Relaxed structures from a DFT study of Hf on Al's site in In3AlAs4 (P-43m)

They can include metastable forms and reference structures, such as a clean host or a free molecule. Learned potentials proposed many of the starting structures, and made any amorphous part.

A periodic cell (Al5As24HfIn18, charge +1), relaxed in r2SCAN+rVV10:
48
Lattice="-5.9727 -5.9727 5.9727 -5.9727 5.9727 5.9727 -5.9727 0 -11.9455" pbc="T T T"
As -7.388 1.42 -7.413
Hf -11.945 -5.957 -5.967
In -8.916 -2.95 -5.985
Al -5.965 -0.001 -5.976
In -8.928 2.956 -5.955
As -4.56 1.447 -4.555
As -10.457 -4.474 -4.474
As -7.383 -1.415 -4.533
As -10.515 1.428 -4.547
In -14.888 0.016 -3.022
In -8.958 0.005 -2.993
In -3.032 -0.012 -3.024
In -11.919 2.956 -2.954
In -5.986 2.989 -2.988
In -11.957 -2.936 -2.943
As -10.499 -1.407 -1.411
As -4.55 -1.428 -1.432
As -13.377 1.417 -1.415
As -7.408 1.433 -1.441
As -10.508 4.545 -1.428
In -8.961 -2.99 0.001
Al -11.936 0.006 0.017
Al -5.985 0.004 -0.018
In -8.96 2.977 -0.004
As -13.375 -1.425 1.428
As -7.42 -1.408 1.41
As -10.509 1.433 1.437
As -4.547 1.416 1.416
As -7.415 4.545 1.426
In -5.963 -2.939 2.938
In -6.004 2.959 2.949
In -14.891 -0.011 3.024
In -8.96 0.004 2.989
In -3.023 0.02 3.018
In -11.939 2.982 2.983
As -7.458 -4.479 4.475
As -10.536 -1.415 4.531
As -7.403 1.428 4.543
As -4.498 4.493 4.49
As -4.552 -1.438 4.552
As -13.362 1.445 4.558
In -8.996 2.954 5.949
In -9.007 -2.955 5.982
Al -11.954 -0.003 5.977
Al -5.971 0.005 5.97
As -7.393 -1.438 7.384
As -10.529 1.414 7.415
As -7.455 4.485 7.453

A periodic cell (Al5As24HfIn18, charge -1, atomic moments summing to 1.2 μB), relaxed in r2SCAN+rVV10:
48
Lattice="-5.9727 -5.9727 5.9727 -5.9727 5.9727 5.9727 -5.9727 0 -11.9455" pbc="T T T"
As -7.37 1.417 -7.44
In -8.938 -2.964 -5.981
Al -5.964 -0.001 -5.999
In -8.926 2.958 -6.018
As -7.384 -1.41 -4.552
As -10.509 1.437 -4.554
As -4.56 1.44 -4.575
As -10.447 -4.493 -4.494
In -11.893 -2.951 -2.975
In -5.976 -2.973 -2.98
In -14.891 -0.018 -3.006
In -8.957 0.009 -3.003
In -3.009 0.018 -3.024
In -11.942 2.953 -2.956
As -16.431 -1.466 -1.477
As -10.511 -1.376 -1.4
As -4.539 -1.426 -1.437
As -13.367 1.408 -1.402
As -7.399 1.435 -1.443
As -10.498 4.544 -1.437
In -8.967 -2.967 -0.005
Al -11.952 0.005 0.044
Al -5.97 0.005 -0.026
Hf -0.036 -0.01 0.023
In -8.965 2.977 -0.005
As -13.376 -1.447 1.439
As -7.404 -1.4 1.406
As -10.519 1.439 1.449
As -4.539 1.42 1.397
As -7.422 4.523 1.433
As -1.535 -1.532 1.523
In -11.935 -2.979 2.985
In -5.982 -2.957 2.964
In -14.891 0.019 3.003
In -8.949 0.011 2.992
In -3.029 0.002 3.012
In -5.939 2.971 2.966
As -7.472 -4.477 4.476
As -10.55 -1.381 4.54
As -7.396 1.437 4.542
As -4.57 -1.419 4.564
As -13.366 1.449 4.573
In -8.989 -2.947 5.938
Al -11.977 0.001 6
Al -5.986 0.006 5.985
In -9.006 2.936 5.982
As -7.388 -1.442 7.389
As -10.543 1.399 7.428

A periodic cell (Al5As24HfIn18, charge -3), relaxed in r2SCAN+rVV10:
48
Lattice="-5.9727 -5.9727 5.9727 -5.9727 5.9727 5.9727 -5.9727 0 -11.9455" pbc="T T T"
Hf -6.243 -0.04 -11.661
As -10.281 -1.181 -7.621
As -7.412 1.45 -7.333
In -9.037 -2.892 -6.059
Al -6.002 0.021 -5.954
In -9.024 3.031 -6.022
As -10.479 1.345 -4.579
As -10.463 -4.485 -4.488
As -7.381 -1.463 -4.538
As -4.586 1.45 -4.514
In -14.884 -0.086 -3.027
In -8.927 -0.015 -2.994
In -2.998 0.038 -2.97
In -11.909 -2.98 -2.908
In -5.956 -2.969 -2.94
In -11.875 2.753 -2.879
As -4.524 -1.432 -1.375
As -16.554 -1.279 -1.36
As -10.523 -1.348 -1.369
As -7.42 1.437 -1.41
As -10.568 4.558 -1.449
As -13.426 1.348 -1.34
In -9.011 -2.971 0.012
Al -5.997 0.015 0.006
In -9.015 2.996 -0.016
Al -11.994 -0.016 0.082
As -7.398 -1.459 1.405
As -10.553 1.444 1.447
As -4.63 1.474 1.39
As -13.418 -1.464 1.481
As -7.47 4.516 1.457
In -2.311 0.515 2.27
In -8.941 0.003 2.923
In -11.954 -2.961 3.04
In -14.915 0.033 3.014
In -5.925 3.04 3.036
In -5.868 -2.866 3.054
As -7.422 -4.455 4.494
As -10.569 -1.312 4.534
As -7.363 1.344 4.493
As -13.392 1.466 4.595
In -9.044 -2.954 5.903
Al -5.896 -0.112 5.889
In -9.061 2.735 5.894
Al -12.024 -0.003 6.03
As -7.36 -1.486 7.356
As -10.6 1.354 7.473
As -7.481 4.017 7.475

A periodic cell (Al5As24HfIn18, charge -3, atomic moments summing to 1.1 μB), relaxed in r2SCAN+rVV10:
48
Lattice="-5.9727 -5.9727 5.9727 -5.9727 5.9727 5.9727 -5.9727 0 -11.9455" pbc="T T T"
As -10.287 -1.193 -7.62
As -7.409 1.444 -7.309
In -9.06 -2.876 -6.02
Al -5.975 0.012 -5.954
In -9.019 3.01 -5.976
As -13.315 -1.489 -4.583
As -10.504 1.351 -4.56
As -4.556 1.442 -4.551
As -10.52 -4.485 -4.532
As -7.365 -1.452 -4.538
In -14.863 -0.058 -3.041
In -8.921 -0.011 -3.006
In -2.98 0.061 -2.985
In -11.909 -2.992 -2.9
In -5.962 -2.968 -2.94
In -11.915 2.758 -2.857
As -10.554 4.566 -1.475
As -4.52 -1.414 -1.402
As -10.515 -1.343 -1.38
As -7.42 1.442 -1.423
As -13.456 1.349 -1.301
In -8.985 -2.947 0.005
Al -5.998 0.02 -0.003
In -9.012 3.012 -0.03
Al -11.991 -0.018 0.086
Hf -0.268 -0.102 0.253
As -7.381 -1.447 1.408
As -10.539 1.451 1.443
As -4.631 1.464 1.407
As -7.466 4.519 1.444
As -13.412 -1.457 1.491
In -2.271 0.567 2.262
In -8.936 0 2.926
In -11.939 -2.974 3.015
In -14.932 0.08 2.977
In -5.972 3.006 3.03
In -5.89 -2.877 3.08
As -7.415 -4.469 4.521
As -10.558 -1.334 4.523
As -7.394 1.357 4.528
As -13.385 1.456 4.594
In -9.028 -2.96 5.925
Al -5.893 -0.115 5.887
In -9.095 2.768 5.93
Al -12.012 -0.011 6.011
As -10.621 1.349 7.484
As -7.528 4.028 7.52
As -10.532 -1.361 10.525

A periodic cell (Al5As24HfIn18, charge -2, atomic moments summing to 0.6 μB), relaxed in r2SCAN+rVV10:
48
Lattice="-5.9727 -5.9727 5.9727 -5.9727 5.9727 5.9727 -5.9727 0 -11.9455" pbc="T T T"
As -10.281 -1.194 -7.626
As -7.406 1.451 -7.323
In -9.038 -2.889 -6.057
In -9.027 2.991 -5.987
Al -5.99 0.009 -5.949
As -10.5 1.343 -4.557
As -10.464 -4.457 -4.474
As -7.38 -1.465 -4.546
As -4.58 1.449 -4.519
In -14.878 -0.073 -3.027
In -8.918 -0.016 -3.002
In -3.002 0.033 -2.984
In -11.921 -2.963 -2.895
In -5.966 -2.965 -2.944
In -11.895 2.774 -2.874
As -4.526 -1.424 -1.385
As -16.52 -1.347 -1.393
As -10.507 -1.343 -1.376
As -7.423 1.443 -1.42
As -10.549 4.553 -1.446
As -13.433 1.357 -1.335
In -9.005 -2.969 0.012
Al -6.005 0.013 0.006
In -9.008 2.995 -0.002
Al -11.982 -0.009 0.079
Hf -0.259 -0.023 0.257
As -7.392 -1.465 1.406
As -4.637 1.466 1.41
As -13.414 -1.462 1.464
As -10.54 1.443 1.459
As -7.458 4.519 1.454
In -2.296 0.551 2.271
In -8.935 -0.012 2.93
In -11.961 -2.959 3.028
In -14.914 0.026 3.002
In -5.962 3.013 3.038
In -5.869 -2.873 3.053
As -7.441 -4.443 4.478
As -10.564 -1.331 4.524
As -7.387 1.354 4.515
As -13.398 1.458 4.581
In -9.049 -2.96 5.923
Al -5.895 -0.112 5.888
In -9.076 2.759 5.924
Al -12.02 -0.008 6.013
As -7.36 -1.482 7.353
As -10.605 1.345 7.475
As -7.474 4.054 7.467

A periodic cell (Al5As24HfIn18, charge -2, atomic moments summing to 1.6 μB), relaxed in r2SCAN+rVV10:
48
Lattice="-5.9727 -5.9727 5.9727 -5.9727 5.9727 5.9727 -5.9727 0 -11.9455" pbc="T T T"
As -7.354 1.424 -7.439
In -8.957 -2.958 -5.956
Al -5.94 0.015 -5.993
In -8.928 2.974 -6.042
Hf -12.074 5.809 -5.817
As -7.372 -1.381 -4.56
As -10.511 1.45 -4.564
As -4.522 1.461 -4.586
As -10.479 -4.552 -4.548
In -11.871 -2.974 -3.012
In -5.959 -2.943 -2.998
In -14.9 -0.021 -2.999
In -8.959 0.024 -3.012
In -2.966 0.057 -3
In -11.928 2.94 -2.925
As -7.384 1.447 -1.464
As -16.458 -1.427 -1.445
As -10.523 -1.369 -1.419
As -4.531 -1.405 -1.44
As -13.378 1.409 -1.384
As -10.485 4.554 -1.436
In -8.95 -2.935 -0.038
Al -11.957 0.002 0.036
Al -5.973 0.013 -0.038
In -8.954 2.976 -0.013
As -13.375 -1.447 1.432
As -7.395 -1.388 1.387
As -10.52 1.44 1.436
As -4.546 1.443 1.376
As -7.425 4.531 1.428
As -1.664 -1.638 1.633
In -11.915 -2.965 2.967
In -6.007 -2.958 2.988
In -14.893 0.039 2.98
In -8.937 0.022 2.972
In -3.055 0.052 3.022
In -5.921 3 2.969
As -7.374 -4.553 4.549
As -10.529 -1.376 4.53
As -7.389 1.445 4.535
As -4.576 -1.407 4.575
As -13.35 1.46 4.55
In -8.949 -2.973 5.9
Al -11.973 -0.003 5.988
Al -5.995 -0.001 5.991
In -9.049 2.906 5.952
As -7.394 -1.452 7.387
As -10.565 1.388 7.437

A periodic cell (Al5As24HfIn18, atomic moments summing to 0.6 μB), relaxed in r2SCAN+rVV10:
48
Lattice="-5.9727 -5.9727 5.9727 -5.9727 5.9727 5.9727 -5.9727 0 -11.9455" pbc="T T T"
As -7.365 1.411 -7.44
Hf -11.938 -5.959 -5.976
In -8.924 -2.935 -5.979
Al -5.949 0.005 -5.994
In -8.929 2.932 -5.993
As -4.549 1.446 -4.555
As -10.441 -4.476 -4.487
As -7.375 -1.393 -4.547
As -10.508 1.413 -4.547
In -5.975 -2.978 -2.997
In -11.924 -2.935 -2.964
In -14.902 0.011 -3.007
In -8.951 0.004 -2.985
In -3.02 -0.015 -3.015
In -11.935 2.946 -2.966
As -10.507 -1.392 -1.402
As -4.537 -1.448 -1.43
As -13.38 1.421 -1.405
As -7.4 1.441 -1.439
As -10.505 4.535 -1.441
In -8.961 -2.983 -0.007
Al -11.952 0.006 0.024
Al -5.967 0.004 -0.036
In -8.961 2.981 0
As -13.383 -1.448 1.418
As -7.411 -1.395 1.39
As -10.521 1.437 1.434
As -4.534 1.419 1.389
As -7.41 4.534 1.432
In -11.95 -2.977 2.984
In -5.988 -2.934 2.951
In -14.893 -0.013 3.008
In -8.96 0.006 2.977
In -3 0.008 2.98
In -5.974 2.949 2.954
As -7.461 -4.482 4.474
As -10.543 -1.393 4.531
As -4.542 -1.417 4.535
As -13.366 1.445 4.549
As -7.402 1.415 4.536
As -4.49 4.478 4.489
In -8.991 -2.942 5.953
Al -11.965 0.003 5.984
Al -5.967 0 5.965
In -8.991 2.927 5.977
As -7.394 -1.425 7.389
As -10.55 1.407 7.43
As -7.445 4.466 7.436

A periodic cell (Al11As48HfIn36, charge +1), relaxed in r2SCAN+rVV10:
96
Lattice="5.9727 11.9455 5.9727 5.9727 5.9727 -11.9455 -5.9727 11.9455 -5.9727" pbc="T T T"
As 1.485 19.409 -16.43
In 0.018 14.897 -14.891
As 1.428 16.491 -13.366
In 2.95 8.999 -11.925
Al 0.004 11.949 -11.942
In 2.99 14.93 -11.938
Al -0.001 17.919 -11.939
In 2.984 20.906 -11.937
As 4.544 10.527 -10.516
As 1.427 13.375 -10.518
As -1.429 16.493 -10.515
As 4.544 16.493 -10.517
As 1.425 19.346 -10.516
As 7.389 19.358 -10.527
As 4.545 22.468 -10.516
In 0.003 8.967 -8.955
In -2.948 11.968 -8.995
In 2.983 11.955 -8.955
In 0.006 14.937 -8.963
In 5.965 14.929 -8.962
In 2.985 17.919 -8.961
In 5.965 20.905 -8.957
In 2.984 23.888 -8.958
In 2.95 5.995 -8.92
In 5.951 9 -8.919
As 4.542 7.404 -7.393
As 1.43 10.52 -7.4
As 7.406 10.534 -7.384
As -1.422 13.377 -7.402
As 4.543 13.375 -7.399
As 1.43 16.489 -7.405
As 7.394 16.49 -7.4
As 4.543 19.346 -7.402
As 1.425 22.463 -7.4
As 7.391 22.476 -7.411
As 4.534 25.309 -7.386
In 2.99 2.994 -5.969
Al 0.002 5.976 -5.968
In -2.947 8.924 -5.955
In 2.981 8.963 -5.966
Al 0.005 11.946 -5.973
Al 5.96 11.947 -5.965
In 2.984 14.932 -5.974
In 8.918 14.895 -5.989
In -2.948 14.972 -5.992
Al 0.007 17.919 -5.984
Al 5.968 17.92 -5.972
In 2.987 20.909 -5.98
As 1.44 19.337 -4.56
As 4.558 22.456 -4.556
As 1.425 7.403 -4.544
As -1.421 10.518 -4.544
As 4.54 10.516 -4.542
As 1.427 13.374 -4.546
As 7.383 13.364 -4.53
As 10.459 16.434 -4.486
As -1.413 16.507 -4.539
As 4.544 16.491 -4.548
As 7.397 19.349 -4.543
In 0.02 3.028 -3.023
In -2.982 5.978 -2.981
In 2.989 5.982 -2.99
In 0.005 8.958 -2.982
In 5.97 8.96 -2.988
In 2.984 11.946 -2.987
In 0.007 14.933 -2.989
In 5.964 14.937 -2.984
In 2.987 17.915 -2.989
In -0.018 20.868 -3.026
In -2.949 11.927 -2.949
As 1.485 22.408 -1.486
As 1.429 4.553 -1.428
As -1.428 7.405 -1.426
As 4.545 7.402 -1.429
As 1.427 10.52 -1.427
As -1.417 13.386 -1.416
As 4.543 13.373 -1.429
As 1.43 16.494 -1.428
As 7.389 16.483 -1.414
As -1.428 19.345 -1.427
As 4.558 19.336 -1.438
Hf 0.001 0.003 0.002
Al -0.001 5.979 0
In 2.982 8.956 -0.007
Al 0 11.941 0.001
Al 5.973 11.947 -0.005
In 2.988 14.931 -0.007
Al 0.001 17.914 0.002
As 1.426 7.403 1.428
As 4.544 10.518 1.421
As 7.401 13.375 1.425
As 4.532 16.504 1.418
As 1.428 19.346 1.429
In 2.95 11.927 2.95
In 2.982 5.976 2.983
As 4.488 13.434 4.488

A periodic cell (Al5As24HfIn18, charge +1), relaxed in HSE06:
48
Lattice="-5.9727 -5.9727 5.9727 -5.9727 5.9727 5.9727 -5.9727 0 -11.9455" pbc="T T T"
As -10.524 -1.435 -7.393
As -7.391 1.422 -7.415
In -8.911 -2.944 -5.991
Al -5.965 0.002 -5.975
In -8.923 2.949 -5.948
As -4.555 1.451 -4.557
As -10.438 -4.462 -4.461
As -7.385 -1.415 -4.534
As -10.511 1.424 -4.54
In -14.891 0.021 -3.023
In -8.953 0 -2.987
In -3.036 -0.022 -3.033
In -5.979 2.989 -2.987
In -11.959 -2.934 -2.941
In -11.912 2.952 -2.947
As -10.502 -1.408 -1.414
As -4.549 -1.429 -1.432
As -13.376 1.419 -1.418
As -7.407 1.44 -1.441
As -10.507 4.543 -1.424
In -8.96 -2.986 -0.003
Al -11.936 0.006 0.018
Al -5.986 0.005 -0.018
In -8.961 2.975 -0.002
As -13.373 -1.429 1.431
As -7.418 -1.411 1.412
As -10.512 1.438 1.44
As -4.544 1.42 1.414
As -7.415 4.542 1.422
In -5.959 -2.935 2.938
In -6.008 2.953 2.943
In -14.885 -0.021 3.031
In -8.965 0 2.985
In -3.026 0.02 3.019
In -11.941 2.987 2.983
As -7.48 -4.465 4.458
As -10.535 -1.414 4.532
As -7.407 1.425 4.536
As -4.482 4.473 4.476
As -13.363 1.449 4.555
In -9 2.946 5.943
Hf -5.977 -5.957 5.977
In -9.009 -2.945 5.984
Al -11.955 0.001 5.975
Al -5.974 0.008 5.971
As -7.396 -1.434 7.39
As -10.529 1.42 7.415
As -7.47 4.466 7.469

A periodic cell (Al5As24HfIn18, net moment 1 μB), relaxed in HSE06:
48
Lattice="-5.9727 -5.9727 5.9727 -5.9727 5.9727 5.9727 -5.9727 0 -11.9455" pbc="T T T"
As -7.367 1.411 -7.438
In -8.914 -2.933 -5.978
Al -5.95 0.005 -5.991
In -8.919 2.928 -5.987
As -4.546 1.446 -4.556
As -10.425 -4.445 -4.47
As -7.372 -1.397 -4.54
As -10.507 1.419 -4.544
In -5.971 -2.979 -2.993
In -11.93 -2.932 -2.96
In -14.904 0.001 -3.009
In -8.951 0.005 -2.988
In -3.015 -0.011 -3.019
In -11.937 2.941 -2.957
As -10.504 -1.396 -1.407
As -4.536 -1.44 -1.436
As -13.383 1.414 -1.409
As -7.397 1.442 -1.446
As -10.504 4.534 -1.44
In -8.96 -2.98 -0.005
Al -11.948 0.006 0.023
Al -5.969 0.006 -0.033
In -8.958 2.98 -0.006
As -13.38 -1.443 1.423
As -7.412 -1.397 1.394
As -10.516 1.442 1.434
As -4.53 1.416 1.395
As -7.411 4.531 1.429
In -5.983 -2.932 2.944
In -5.973 2.942 2.945
In -11.945 -2.977 2.98
In -14.897 -0.011 3.007
In -8.964 0.003 2.976
In -3.002 0.003 2.988
As -7.483 -4.447 4.458
As -10.544 -1.395 4.53
As -4.543 -1.423 4.539
As -13.371 1.448 4.548
As -7.406 1.42 4.529
As -4.471 4.445 4.472
Hf -5.97 -5.962 5.97
In -9 -2.937 5.959
Al -11.966 0.005 5.983
Al -5.969 0.005 5.964
In -8.998 2.928 5.969
As -7.394 -1.426 7.387
As -10.543 1.409 7.426
As -7.47 4.438 7.461

A periodic cell (Al5As24HfIn18, charge -1, net moment 2 μB), relaxed in HSE06:
48
Lattice="-5.9727 -5.9727 5.9727 -5.9727 5.9727 5.9727 -5.9727 0 -11.9455" pbc="T T T"
As -7.373 1.413 -7.439
In -8.934 -2.958 -5.964
Al -5.957 0 -6.003
In -8.926 2.952 -6.014
As -4.558 1.445 -4.573
As -10.444 -4.478 -4.482
As -7.376 -1.401 -4.546
As -10.51 1.438 -4.549
In -5.974 -2.974 -2.981
In -11.905 -2.948 -2.97
In -14.893 -0.021 -3.006
In -8.961 0.007 -3.001
In -3.011 0.02 -3.022
In -11.956 2.951 -2.957
As -16.421 -1.486 -1.492
As -10.514 -1.382 -1.4
As -4.533 -1.434 -1.44
As -13.379 1.409 -1.401
As -7.403 1.438 -1.448
As -10.497 4.535 -1.443
In -8.965 -2.967 -0.004
Al -11.956 0.006 0.042
Al -5.968 0.005 -0.033
Hf -0.029 -0.007 0.016
In -8.962 2.98 -0.004
As -13.384 -1.445 1.439
As -7.408 -1.395 1.402
As -10.515 1.439 1.448
As -4.535 1.415 1.396
As -7.419 4.525 1.437
In -11.94 -2.978 2.983
In -5.993 -2.949 2.964
In -14.898 0.022 3.006
In -8.95 0.01 2.995
In -3.025 -0.008 3.009
In -5.941 2.962 2.961
As -7.48 -4.468 4.467
As -10.547 -1.389 4.54
As -7.401 1.44 4.543
As -4.562 -1.427 4.562
As -13.365 1.449 4.57
In -8.987 -2.949 5.944
Al -11.972 0.002 6.001
Al -5.978 0.008 5.977
In -9.004 2.938 5.993
As -7.385 -1.437 7.385
As -10.544 1.403 7.437
As -7.503 4.443 7.493

A periodic cell (Al5As24HfIn18, charge -3), relaxed in HSE06:
48
Lattice="-5.9727 -5.9727 5.9727 -5.9727 5.9727 5.9727 -5.9727 0 -11.9455" pbc="T T T"
Hf -6.241 -0.035 -11.663
As -10.279 -1.176 -7.624
As -7.409 1.448 -7.338
In -9.046 -2.881 -6.06
Al -5.995 0.022 -5.959
In -9.018 3.024 -6.022
As -10.481 1.341 -4.586
As -10.455 -4.471 -4.486
As -7.385 -1.458 -4.546
As -4.579 1.451 -4.513
In -14.902 -0.08 -3.013
In -8.937 -0.02 -2.999
In -2.998 0.035 -2.965
In -11.914 -2.977 -2.916
In -5.966 -2.971 -2.943
In -11.881 2.753 -2.889
In -5.989 3.011 -2.943
As -10.564 4.545 -1.45
As -10.524 -1.357 -1.372
As -4.523 -1.445 -1.381
As -7.427 1.437 -1.42
As -13.435 1.359 -1.339
In -9.002 -2.967 0.017
Al -5.993 0.015 -0.001
In -9.009 2.996 -0.01
Al -11.991 -0.009 0.075
As -7.391 -1.455 1.414
As -4.625 1.463 1.393
As -13.421 -1.454 1.476
As -10.547 1.445 1.454
As -7.464 4.521 1.461
In -2.288 0.532 2.254
In -8.939 -0.001 2.936
In -14.925 0.031 3.011
In -5.925 3.03 3.029
In -5.866 -2.861 3.066
As -7.426 -4.448 4.484
As -10.567 -1.329 4.533
As -7.356 1.343 4.501
As -13.397 1.461 4.593
In -9.037 -2.961 5.912
Al -5.897 -0.132 5.892
In -9.051 2.742 5.902
Al -12.017 -0.001 6.027
As -7.379 -1.478 7.371
As -10.601 1.364 7.475
As -7.495 4.026 7.494
As -10.582 -1.3 10.583

A periodic cell (Al5As24HfIn18, charge -2, net moment 1 μB), relaxed in HSE06:
48
Lattice="-5.9727 -5.9727 5.9727 -5.9727 5.9727 5.9727 -5.9727 0 -11.9455" pbc="T T T"
As -10.279 -1.191 -7.627
As -7.403 1.449 -7.324
In -9.047 -2.879 -6.057
Al -5.982 0.011 -5.952
In -9.022 2.982 -5.985
As -7.385 -1.46 -4.554
As -10.504 1.337 -4.563
As -10.454 -4.442 -4.466
As -4.569 1.449 -4.519
In -14.894 -0.065 -3.012
In -8.927 -0.021 -3.005
In -3.005 0.027 -2.979
In -11.926 -2.961 -2.899
In -5.972 -2.965 -2.949
In -11.903 2.774 -2.883
As -10.509 -1.351 -1.379
As -4.527 -1.437 -1.386
As -7.428 1.443 -1.43
As -10.547 4.539 -1.447
As -13.441 1.369 -1.333
In -8.996 -2.966 0.012
Al -6.004 0.015 0
In -9.002 2.994 0.002
Al -11.981 -0.003 0.072
Hf -0.253 -0.014 0.249
As -7.385 -1.462 1.412
As -4.634 1.462 1.409
As -13.416 -1.455 1.461
As -10.535 1.442 1.463
As -7.453 4.524 1.457
In -2.279 0.571 2.259
In -8.934 -0.017 2.939
In -11.961 -2.961 3.02
In -14.923 0.023 3.003
In -5.966 2.999 3.033
In -5.868 -2.866 3.065
As -7.452 -4.433 4.465
As -10.561 -1.343 4.525
As -7.384 1.349 4.522
As -13.398 1.455 4.576
In -9.043 -2.962 5.931
Al -5.898 -0.132 5.89
In -9.066 2.763 5.934
Al -12.012 -0.004 6.01
As -7.377 -1.475 7.37
As -10.607 1.357 7.481
As -7.484 4.065 7.48
As -10.544 -1.375 10.543

A periodic cell (Al5As24HfIn18, charge +1), relaxed in DD-RSH-CAM:
48
Lattice="-5.9727 -5.9727 5.9727 -5.9727 5.9727 5.9727 -5.9727 0 -11.9455" pbc="T T T"
As -10.527 -1.433 -7.389
As -7.387 1.418 -7.413
In -8.909 -2.943 -5.99
Al -5.965 0.002 -5.975
In -8.922 2.948 -5.949
As -4.559 1.449 -4.56
As -10.438 -4.461 -4.461
As -7.381 -1.412 -4.536
As -10.514 1.422 -4.543
In -14.889 0.019 -3.024
In -8.953 0.001 -2.988
In -3.037 -0.022 -3.034
In -5.98 2.989 -2.987
In -11.959 -2.932 -2.94
In -11.912 2.951 -2.946
As -10.504 -1.404 -1.41
As -4.551 -1.426 -1.429
As -13.374 1.415 -1.414
As -7.405 1.437 -1.439
As -10.51 4.546 -1.422
In -8.96 -2.986 -0.003
Al -11.935 0.006 0.019
Al -5.986 0.005 -0.019
In -8.961 2.976 -0.002
As -13.371 -1.426 1.427
As -7.417 -1.407 1.408
As -10.514 1.435 1.437
As -4.546 1.416 1.41
As -7.412 4.545 1.42
In -5.959 -2.934 2.937
In -6.007 2.952 2.941
In -14.884 -0.021 3.032
In -8.965 0 2.986
In -3.028 0.02 3.021
In -11.94 2.987 2.983
As -7.479 -4.464 4.458
As -10.539 -1.41 4.534
As -7.404 1.423 4.539
As -4.483 4.474 4.477
As -13.36 1.448 4.558
In -9.001 2.945 5.944
Hf -5.977 -5.956 5.977
In -9.01 -2.944 5.984
Al -11.956 0.001 5.976
Al -5.973 0.008 5.971
As -7.392 -1.433 7.385
As -10.533 1.415 7.414
As -7.47 4.466 7.469

A periodic cell (Al5As24HfIn18, net moment 1 μB), relaxed in DD-RSH-CAM:
48
Lattice="-5.9727 -5.9727 5.9727 -5.9727 5.9727 5.9727 -5.9727 0 -11.9455" pbc="T T T"
As -7.363 1.407 -7.437
In -8.913 -2.931 -5.979
Al -5.949 0.005 -5.992
In -8.918 2.926 -5.987
As -4.549 1.444 -4.559
As -10.426 -4.446 -4.471
As -7.368 -1.393 -4.543
As -10.51 1.417 -4.547
In -5.971 -2.978 -2.993
In -11.93 -2.93 -2.959
In -14.902 0.001 -3.01
In -8.951 0.004 -2.988
In -3.017 -0.011 -3.019
In -11.937 2.939 -2.956
As -10.507 -1.392 -1.402
As -4.538 -1.438 -1.433
As -13.381 1.411 -1.405
As -7.395 1.44 -1.443
As -10.506 4.537 -1.438
In -8.96 -2.981 -0.005
Al -11.948 0.006 0.024
Al -5.969 0.006 -0.034
In -8.958 2.98 -0.006
As -13.378 -1.442 1.42
As -7.41 -1.393 1.39
As -10.519 1.44 1.432
As -4.532 1.412 1.391
As -7.409 4.534 1.427
In -5.983 -2.93 2.943
In -5.973 2.941 2.944
In -11.945 -2.977 2.981
In -14.896 -0.011 3.008
In -8.963 0.003 2.976
In -3.003 0.003 2.989
As -7.482 -4.448 4.458
As -10.548 -1.391 4.533
As -4.547 -1.421 4.542
As -7.403 1.417 4.532
As -4.473 4.446 4.473
As -13.367 1.446 4.551
Hf -5.971 -5.961 5.971
In -9.001 -2.935 5.959
Al -11.967 0.005 5.983
Al -5.969 0.005 5.964
In -8.999 2.926 5.969
As -7.391 -1.424 7.383
As -10.548 1.405 7.425
As -7.468 4.438 7.46

A periodic cell (Al5As24HfIn18, charge -1, net moment 2 μB), relaxed in DD-RSH-CAM:
48
Lattice="-5.9727 -5.9727 5.9727 -5.9727 5.9727 5.9727 -5.9727 0 -11.9455" pbc="T T T"
As -7.369 1.41 -7.437
In -8.933 -2.956 -5.967
Al -5.956 0 -6.003
In -8.925 2.951 -6.015
As -10.512 1.436 -4.552
As -4.561 1.442 -4.576
As -10.443 -4.478 -4.483
As -7.373 -1.398 -4.549
In -5.974 -2.974 -2.981
In -11.904 -2.947 -2.969
In -14.891 -0.02 -3.008
In -8.961 0.007 -3.002
In -3.012 0.019 -3.023
In -11.954 2.95 -2.956
As -16.422 -1.484 -1.491
As -10.517 -1.378 -1.397
As -4.536 -1.431 -1.437
As -13.375 1.406 -1.397
As -7.4 1.435 -1.446
As -10.499 4.538 -1.441
In -8.965 -2.967 -0.005
Al -11.956 0.006 0.044
Al -5.968 0.006 -0.034
Hf -0.031 -0.007 0.018
In -8.963 2.979 -0.004
As -13.382 -1.444 1.436
As -7.405 -1.392 1.398
As -10.518 1.436 1.447
As -4.538 1.412 1.392
As -7.417 4.527 1.435
In -11.939 -2.978 2.984
In -5.991 -2.948 2.963
In -14.896 0.021 3.007
In -8.949 0.01 2.995
In -3.027 -0.007 3.01
In -5.941 2.961 2.961
As -7.479 -4.468 4.467
As -10.55 -1.385 4.543
As -7.397 1.439 4.545
As -4.566 -1.424 4.566
As -13.362 1.446 4.573
In -8.989 -2.947 5.945
Al -11.973 0.002 6.002
Al -5.979 0.009 5.978
In -9.005 2.936 5.992
As -7.382 -1.435 7.381
As -10.547 1.399 7.435
As -7.504 4.443 7.494
